Relaxed structures: Pmmn Cu3Sn(100) on Imm2 Cu2GeTe3(121)

2 cells of Cu3Sn(100) on 1 of Cu2GeTe3(121), with [01-1] along [1-11]; the film is strained by +1.2% and −0.5% in the plane and −0.1% along its normal. The learned potential PET-MAD placed the film on the substrate, for up to three pairs of terminations. DFT then relaxed up to 6 Å on each side of the interface, with the rest of the substrate held and the rest of the film rigid, and the same atoms of each slab alone.

The interface (44 Cu, 4 Ge, 12 Sn and 12 Te atoms), relaxed in r2SCAN+rVV10:
72
Lattice="7.2717 0 0 -1.1228 7.1905 0 0 0 38.4" pbc="T T F"
Te 2.93 6.664 7.23
Cu 0.718 7.133 8.093
Te 5.146 3.407 8.259
Cu 3.005 4.609 8.739
Ge 4.988 0.986 9.117
Te 0.079 0.035 9.742
Cu 6.057 4.715 10.224
Te 1.266 3.974 10.446
Cu 1.321 1.593 11.337
Te 3.718 0.776 11.538
Ge 2.569 5.351 12.227
Te 5.044 4.589 12.559
Cu 4.901 2.177 13.426
Te 0.045 1.3 13.52
Cu 6.064 6.083 14.308
Te 1.22 5.348 14.517
Ge 1.403 2.74 15.21
Te 3.857 2.034 15.82
Cu 2.586 6.735 16.128
Te 4.816 5.624 16.48
Te 0.106 2.654 17.542
Cu 4.924 3.503 18.028
Ge 6.998 0.056 18.204
Te 1.13 6.066 18.222
Sn 4.3 5.175 20.136
Cu 3.498 0.027 20.23
Cu 4.019 2.507 20.222
Cu 6.478 3.578 20.222
Cu 5.991 0.728 20.293
Sn 1.413 1.853 20.337
Cu 1.669 4.551 20.355
Cu -0.42 6.204 20.377
Cu 0.184 0.451 22.429
Cu 3.041 1.449 22.446
Sn 5.513 2.39 22.418
Cu 0.727 3.41 22.424
Cu 3.215 3.997 22.387
Cu 5.931 5.097 22.408
Cu 3.885 6.849 22.37
Sn 1.282 6.046 22.512
Sn 1.292 1.721 24.531
Sn 4.322 5.308 24.548
Cu 3.545 0.105 24.603
Cu 5.981 0.791 24.57
Cu 3.846 2.635 24.584
Cu 6.589 3.691 24.575
Cu 1.787 4.375 24.58
Cu -0.403 6.223 24.585
Cu 0.188 0.44 26.747
Cu 2.932 1.484 26.728
Sn 5.488 2.386 26.686
Cu 0.799 3.314 26.727
Cu 3.263 4.035 26.747
Cu 6.007 5.08 26.728
Sn 1.291 5.981 26.686
Cu 3.873 6.909 26.727
Cu 3.465 0.017 28.833
Sn 1.319 1.76 28.848
Cu 6.54 3.612 28.833
Sn 4.394 5.355 28.848
Cu 5.949 0.897 28.854
Cu 3.947 2.608 28.854
Cu 1.752 4.492 28.854
Cu -0.25 6.204 28.854
Cu 0.187 0.44 30.886
Cu 2.941 1.437 30.903
Cu 0.751 3.317 30.904
Cu 3.262 4.036 30.886
Cu 6.015 5.032 30.903
Cu 3.825 6.912 30.904
Sn 5.469 2.369 31.236
Sn 1.272 5.964 31.236

The strained slab of Pmmn Cu3Sn(100) alone (36 Cu and 12 Sn atoms), relaxed in r2SCAN+rVV10:
48
Lattice="7.2717 0 0 -1.1228 7.1905 0 0 0 25.6" pbc="T T F"
Sn 1.254 1.693 7.221
Sn 4.329 5.288 7.221
Cu 3.49 0.056 7.51
Cu 5.984 0.755 7.521
Cu 3.799 2.629 7.521
Cu 6.566 3.652 7.511
Cu 1.788 4.35 7.521
Cu -0.4 6.225 7.521
Cu 0.212 0.472 9.599
Cu 2.839 1.492 9.56
Sn 5.468 2.364 9.569
Cu 0.816 3.226 9.56
Cu 3.287 4.066 9.599
Cu 5.912 5.089 9.56
Sn 1.27 5.958 9.569
Cu 3.889 6.823 9.56
Cu 3.514 0.082 11.688
Cu 5.964 0.762 11.704
Sn 1.256 1.693 11.739
Cu 3.809 2.609 11.704
Cu 6.589 3.678 11.688
Cu 1.768 4.357 11.704
Sn 4.33 5.288 11.739
Cu -0.389 6.205 11.704
Sn 5.466 2.364 13.821
Sn 1.269 5.959 13.821
Cu 0.166 0.418 13.882
Cu 2.91 1.463 13.863
Cu 0.776 3.293 13.862
Cu 3.241 4.013 13.882
Cu 5.985 5.058 13.863
Cu 3.851 6.888 13.862
Cu 5.927 0.876 15.989
Sn 1.297 1.739 15.983
Cu 3.925 2.587 15.989
Cu 6.518 3.591 15.968
Cu 1.73 4.471 15.989
Sn 4.372 5.334 15.983
Cu -0.272 6.182 15.989
Cu 2.32 7.186 15.968
Cu 0.165 0.419 18.021
Cu 2.919 1.416 18.038
Cu 0.729 3.295 18.039
Cu 3.24 4.014 18.021
Cu 5.993 5.011 18.038
Cu 3.803 6.891 18.039
Sn 5.447 2.347 18.371
Sn 1.25 5.943 18.371
